Relaxed structures from a DFT study of the etch step SF4(g) → F (on 1 Al) + SF3 (near the surface, with no covalent bond to it), where the SF3 is held as a cation (SF4 breaking its S-F bond) on bare α-Al2O3(0001)

They can include metastable forms, forms that only their symmetry keeps from distorting, and reference structures, such as a clean host or a free molecule. Many lattices were held, and may come from another functional. Learned potentials proposed many of the starting structures, and made any amorphous part.

A slab (56 Al, 4 F, 84 O and 1 S atoms), relaxed in r2SCAN+rVV10 with the first 35 atoms held:
145
Lattice="12.5758 0 0 -6.2879 10.891 0 0 0 25" pbc="T T F"
Al 0.001 0 6
Al 8.085 1.556 6
Al 3.594 3.112 6
Al -0.897 4.668 6
Al 7.187 6.224 6
Al 2.696 7.78 6
Al -1.796 9.335 6
O 11.002 0.59 6.137
O 1.299 1.069 6.137
O 3.871 1.453 6.137
O 6.511 2.146 6.137
O 9.383 2.625 6.137
O -0.621 3.009 6.137
O 2.019 3.702 6.137
O 4.892 4.181 6.137
O 7.464 4.565 6.137
O -2.472 5.258 6.137
O 0.401 5.737 6.137
O 2.972 6.121 6.137
O 5.612 6.814 6.137
O -4.091 7.293 6.137
O -1.519 7.677 6.137
O 1.121 8.369 6.137
O 3.994 8.848 6.137
O 6.565 9.233 6.137
O -3.37 9.925 6.137
O -0.498 10.404 6.137
O 2.074 10.789 6.137
Al 5.391 1.038 7.002
Al 0.899 2.594 7.002
Al 8.984 4.149 7.002
Al 4.492 5.705 7.002
Al 0.001 7.261 7.002
Al -4.491 8.817 7.002
Al 3.594 10.373 7.002
Al 2.696 0.521 7.282
Al 10.781 2.075 7.28
Al 6.289 3.631 7.283
Al 1.798 5.185 7.281
Al -2.696 6.743 7.28
Al 5.391 8.298 7.28
Al 0.898 9.855 7.28
O 4.279 0.065 8.281
O 6.792 0.561 8.282
O 9.594 0.932 8.278
O -0.216 1.62 8.279
O 2.301 2.117 8.277
O 5.104 2.49 8.283
O 7.871 3.175 8.284
O 10.377 3.675 8.274
O 0.611 4.045 8.279
O 3.382 4.734 8.276
O 5.891 5.231 8.275
O 8.7 5.601 8.283
O -1.116 6.288 8.279
O 1.399 6.785 8.279
O 4.204 7.158 8.28
O 6.974 7.841 8.277
O -3.086 8.34 8.282
O -0.288 8.712 8.282
O 2.48 9.397 8.28
O 4.996 9.893 8.275
O -4.773 10.262 8.273
Al 8.088 1.556 9.173
Al 3.59 3.117 9.176
Al -0.903 4.664 9.152
Al 7.186 6.222 9.169
Al 2.695 7.776 9.176
Al -1.796 9.34 9.178
Al -6.277 10.888 9.166
Al 5.391 1.044 9.58
Al 0.901 2.592 9.605
Al 8.977 4.153 9.599
Al 4.492 5.706 9.578
Al 0.001 7.263 9.572
Al -4.487 8.816 9.578
Al 3.593 10.365 9.566
O 1.12 0.955 10.447
O 8.382 0.108 10.477
O 11.177 0.464 10.453
O 3.884 1.664 10.479
O 6.696 2.039 10.476
O 9.217 2.535 10.482
O -0.649 3.229 10.451
O 2.207 3.597 10.454
O 4.709 4.095 10.48
O 7.46 4.782 10.46
O -2.294 5.131 10.498
O 0.213 5.648 10.466
O 2.983 6.329 10.474
O 5.783 6.705 10.473
O 8.303 7.2 10.47
O -1.501 7.874 10.489
O 1.292 8.256 10.477
O 3.807 8.759 10.477
O 6.583 9.438 10.472
O -3.193 9.81 10.48
O -0.681 10.314 10.476
Al 10.805 2.041 11.409
Al 2.687 0.539 11.481
Al 6.293 3.64 11.47
Al 1.795 5.165 11.471
Al -2.701 6.734 11.479
Al 5.395 8.305 11.471
Al 0.9 9.862 11.474
Al 0.019 0.022 11.744
Al -0.877 4.67 11.703
Al 7.185 6.226 11.738
Al 8.098 1.58 11.753
Al 3.578 3.11 11.759
Al 2.693 7.773 11.754
Al -1.8 9.342 11.757
O -0.38 1.571 12.544
O 6.977 0.462 12.615
O 9.628 1.153 12.6
O 2.454 2.014 12.618
O 5.116 2.705 12.614
O 7.703 3.099 12.62
O 0.611 4.217 12.568
O 3.189 4.637 12.624
O 6.075 5.12 12.624
O 8.7 5.816 12.601
O -1.295 6.163 12.641
O 1.57 6.661 12.611
O 4.217 7.369 12.615
O 6.788 7.75 12.612
O -2.912 8.223 12.622
O -0.277 8.927 12.618
O 2.294 9.304 12.614
O 5.18 9.799 12.606
O -4.765 10.484 12.624
O -2.196 10.867 12.619
Al 5.394 1.044 12.742
O -2.015 3.581 12.742
Al 4.493 5.706 12.734
Al -0.004 7.263 12.702
Al -4.489 8.821 12.735
Al 3.596 10.373 12.696
Al 8.921 4.198 13.025
Al 0.911 2.592 13.069
S -1.396 3.663 14.72
F 0.423 2.792 14.793
F 9.456 4.235 14.825
F 10.673 2.227 14.867
F -1.312 3.844 16.307

A slab (56 Al, 4 F, 84 O and 1 S atoms), relaxed in r2SCAN+rVV10 with the first 35 atoms held:
145
Lattice="12.5758 0 0 -6.2879 10.891 0 0 0 25" pbc="T T F"
Al 0.001 0 6
Al 8.085 1.556 6
Al 3.594 3.112 6
Al -0.897 4.668 6
Al 7.187 6.224 6
Al 2.696 7.78 6
Al -1.796 9.335 6
O 11.002 0.59 6.137
O 1.299 1.069 6.137
O 3.871 1.453 6.137
O 6.511 2.146 6.137
O 9.383 2.625 6.137
O -0.621 3.009 6.137
O 2.019 3.702 6.137
O 4.892 4.181 6.137
O 7.464 4.565 6.137
O -2.472 5.258 6.137
O 0.401 5.737 6.137
O 2.972 6.121 6.137
O 5.612 6.814 6.137
O -4.091 7.293 6.137
O -1.519 7.677 6.137
O 1.121 8.369 6.137
O 3.994 8.848 6.137
O 6.565 9.233 6.137
O -3.37 9.925 6.137
O -0.498 10.404 6.137
O 2.074 10.789 6.137
Al 5.391 1.038 7.002
Al 0.899 2.594 7.002
Al 8.984 4.149 7.002
Al 4.492 5.705 7.002
Al 0.001 7.261 7.002
Al -4.491 8.817 7.002
Al 3.594 10.373 7.002
Al 2.695 0.522 7.286
Al 10.785 2.069 7.28
Al 6.282 3.632 7.282
Al 1.802 5.185 7.282
Al -2.692 6.748 7.279
Al 5.391 8.3 7.283
Al 0.897 9.852 7.281
O 4.277 0.061 8.28
O 6.784 0.552 8.274
O 9.584 0.954 8.296
O -0.218 1.623 8.275
O 2.303 2.117 8.274
O 5.107 2.488 8.277
O 7.878 3.167 8.285
O 10.381 3.683 8.276
O 0.619 4.045 8.271
O 3.392 4.736 8.273
O 5.913 5.227 8.293
O 8.694 5.599 8.284
O -1.128 6.273 8.294
O 1.396 6.784 8.28
O 4.21 7.157 8.28
O 6.972 7.847 8.274
O -3.088 8.337 8.279
O -0.293 8.704 8.281
O 2.479 9.404 8.282
O 4.99 9.904 8.276
O -4.776 10.263 8.273
Al 0.008 0.005 9.175
Al 8.05 1.536 9.182
Al 3.594 3.115 9.179
Al -0.869 4.649 9.164
Al 7.189 6.254 9.19
Al 2.698 7.777 9.175
Al -1.802 9.335 9.18
Al 8.985 4.151 9.487
Al 5.375 1.034 9.588
Al 0.911 2.587 9.618
Al 4.496 5.699 9.59
Al -0.006 7.263 9.582
Al -4.491 8.831 9.588
Al 3.598 10.378 9.581
O 1.118 0.95 10.442
O -0.638 3.235 10.443
O 2.217 3.604 10.442
O 8.378 0.133 10.478
O 11.175 0.485 10.462
O 3.878 1.662 10.473
O 6.689 2.023 10.462
O 4.718 4.083 10.477
O 7.54 4.733 10.527
O 0.193 5.641 10.465
O 2.982 6.329 10.472
O 5.804 6.694 10.477
O 8.295 7.21 10.467
O -1.515 7.87 10.491
O 1.292 8.259 10.472
O 3.809 8.759 10.471
O 6.572 9.444 10.471
O -3.191 9.814 10.479
O -0.682 10.303 10.472
O 9.225 2.637 10.567
O -2.371 5.092 10.566
Al 2.679 0.547 11.49
Al 10.841 2.05 11.479
Al 6.26 3.612 11.512
Al 1.798 5.155 11.484
Al -2.708 6.764 11.52
Al 5.396 8.317 11.473
Al 0.893 9.856 11.476
Al -0.843 4.656 11.745
Al 2.695 7.775 11.747
Al 0.021 0.036 11.759
Al 8.073 1.556 11.794
Al 3.559 3.104 11.763
Al 7.18 6.249 11.793
Al -1.802 9.347 11.757
Al 8.948 4.164 12.088
O 6.951 0.444 12.631
O 9.621 1.139 12.605
O -0.358 1.574 12.57
O 2.439 2.012 12.602
O 5.091 2.692 12.63
O 7.685 3.097 12.588
O 0.641 4.201 12.573
O 3.194 4.639 12.623
O 6.052 5.125 12.614
O 8.71 5.803 12.58
O -1.281 6.171 12.639
O 1.575 6.664 12.609
O 4.218 7.374 12.613
O 6.784 7.771 12.634
O -2.913 8.24 12.642
O -0.279 8.921 12.618
O 2.296 9.308 12.608
O 5.18 9.802 12.611
O -4.765 10.484 12.627
O -2.201 10.863 12.625
O -2.041 3.589 12.672
Al 5.377 1.04 12.804
Al 4.482 5.713 12.778
Al 0.005 7.263 12.75
Al -4.489 8.832 12.794
Al 3.601 10.37 12.755
Al 0.922 2.591 13.193
S -1.569 3.804 14.736
F 10.565 2.348 14.919
F 0.616 2.708 14.866
F 9.592 4.438 14.857
F -1.307 4.003 16.299

A slab (56 Al, 4 F, 84 O and 1 S atoms), relaxed in r2SCAN+rVV10 with the first 35 atoms held:
145
Lattice="12.5758 0 0 -6.2879 10.891 0 0 0 25" pbc="T T F"
Al 0.001 0 6
Al 8.085 1.556 6
Al 3.594 3.112 6
Al -0.897 4.668 6
Al 7.187 6.224 6
Al 2.696 7.78 6
Al -1.796 9.335 6
O 11.002 0.59 6.137
O 1.299 1.069 6.137
O 3.871 1.453 6.137
O 6.511 2.146 6.137
O 9.383 2.625 6.137
O -0.621 3.009 6.137
O 2.019 3.702 6.137
O 4.892 4.181 6.137
O 7.464 4.565 6.137
O -2.472 5.258 6.137
O 0.401 5.737 6.137
O 2.972 6.121 6.137
O 5.612 6.814 6.137
O -4.091 7.293 6.137
O -1.519 7.677 6.137
O 1.121 8.369 6.137
O 3.994 8.848 6.137
O 6.565 9.233 6.137
O -3.37 9.925 6.137
O -0.498 10.404 6.137
O 2.074 10.789 6.137
Al 5.391 1.038 7.002
Al 0.899 2.594 7.002
Al 8.984 4.149 7.002
Al 4.492 5.705 7.002
Al 0.001 7.261 7.002
Al -4.491 8.817 7.002
Al 3.594 10.373 7.002
Al 2.696 0.518 7.281
Al 10.779 2.076 7.28
Al 6.29 3.632 7.281
Al 1.798 5.187 7.279
Al -2.696 6.741 7.282
Al 5.39 8.298 7.283
Al 0.899 9.852 7.28
O 4.279 0.062 8.283
O 6.792 0.557 8.28
O 9.596 0.926 8.274
O -0.212 1.619 8.278
O 2.302 2.117 8.28
O 5.103 2.486 8.279
O 7.871 3.174 8.279
O 10.384 3.67 8.278
O 0.614 4.047 8.275
O 3.378 4.729 8.28
O 5.888 5.229 8.276
O 8.695 5.602 8.276
O -1.109 6.293 8.273
O 1.402 6.786 8.277
O 4.204 7.154 8.275
O 6.971 7.843 8.283
O -3.092 8.341 8.281
O -0.288 8.716 8.282
O 2.478 9.401 8.283
O 4.994 9.897 8.284
O -4.778 10.269 8.281
Al 0 0.002 9.173
Al 8.092 1.554 9.152
Al 3.598 3.114 9.176
Al -0.899 4.678 9.166
Al 7.185 6.218 9.176
Al 2.697 7.779 9.169
Al -1.799 9.332 9.178
Al 5.389 1.036 9.572
Al 0.907 2.596 9.566
Al 8.984 4.153 9.605
Al 4.492 5.704 9.578
Al -0.001 7.264 9.578
Al -4.496 8.813 9.58
Al 3.594 10.365 9.599
O -2.283 5.159 10.446
O 8.383 0.115 10.5
O 11.163 0.491 10.483
O 1.106 0.981 10.476
O 3.884 1.658 10.477
O 6.681 2.028 10.465
O 9.207 2.491 10.451
O -0.599 3.223 10.452
O 2.191 3.585 10.477
O 4.707 4.086 10.475
O 7.461 4.781 10.454
O 0.215 5.649 10.472
O 2.981 6.323 10.473
O 5.778 6.698 10.479
O 8.296 7.199 10.48
O -1.508 7.887 10.48
O 1.292 8.258 10.47
O 3.808 8.737 10.46
O 6.566 9.446 10.476
O -3.201 9.811 10.476
O -0.678 10.321 10.489
Al 10.798 2.115 11.407
Al 2.688 0.516 11.474
Al 6.309 3.639 11.473
Al 1.789 5.187 11.471
Al -2.707 6.723 11.482
Al 5.381 8.296 11.47
Al 0.91 9.852 11.479
Al 8.073 1.574 11.704
Al -0.925 4.673 11.744
Al 2.694 7.777 11.738
Al 12.55 -0.001 11.752
Al 3.601 3.113 11.754
Al 7.197 6.209 11.759
Al -1.8 9.327 11.757
O 10.509 3.553 12.543
O 6.988 0.465 12.641
O -0.422 1.537 12.598
O 2.474 2.002 12.614
O 5.125 2.695 12.612
O 7.721 3.089 12.567
O 0.603 4.253 12.606
O 3.189 4.635 12.616
O 6.068 5.11 12.625
O 8.708 5.784 12.618
O -1.306 6.189 12.625
O 1.573 6.67 12.612
O 4.207 7.369 12.624
O 6.778 7.745 12.613
O -2.923 8.222 12.62
O -0.275 8.924 12.622
O 2.291 9.294 12.601
O 5.145 9.788 12.62
O -4.786 10.478 12.616
O -2.202 10.854 12.618
Al 5.391 1.031 12.703
O 9.584 1.132 12.746
Al 0.896 2.595 12.697
Al 4.491 5.706 12.735
Al -0.004 7.26 12.737
Al -4.499 8.816 12.742
Al 3.583 10.293 13.02
Al 8.979 4.159 13.074
S 9.212 1.622 14.719
F 9.053 3.646 14.793
F 3.287 10.739 14.823
F 10.708 1.907 14.861
F 9.02 1.604 16.307
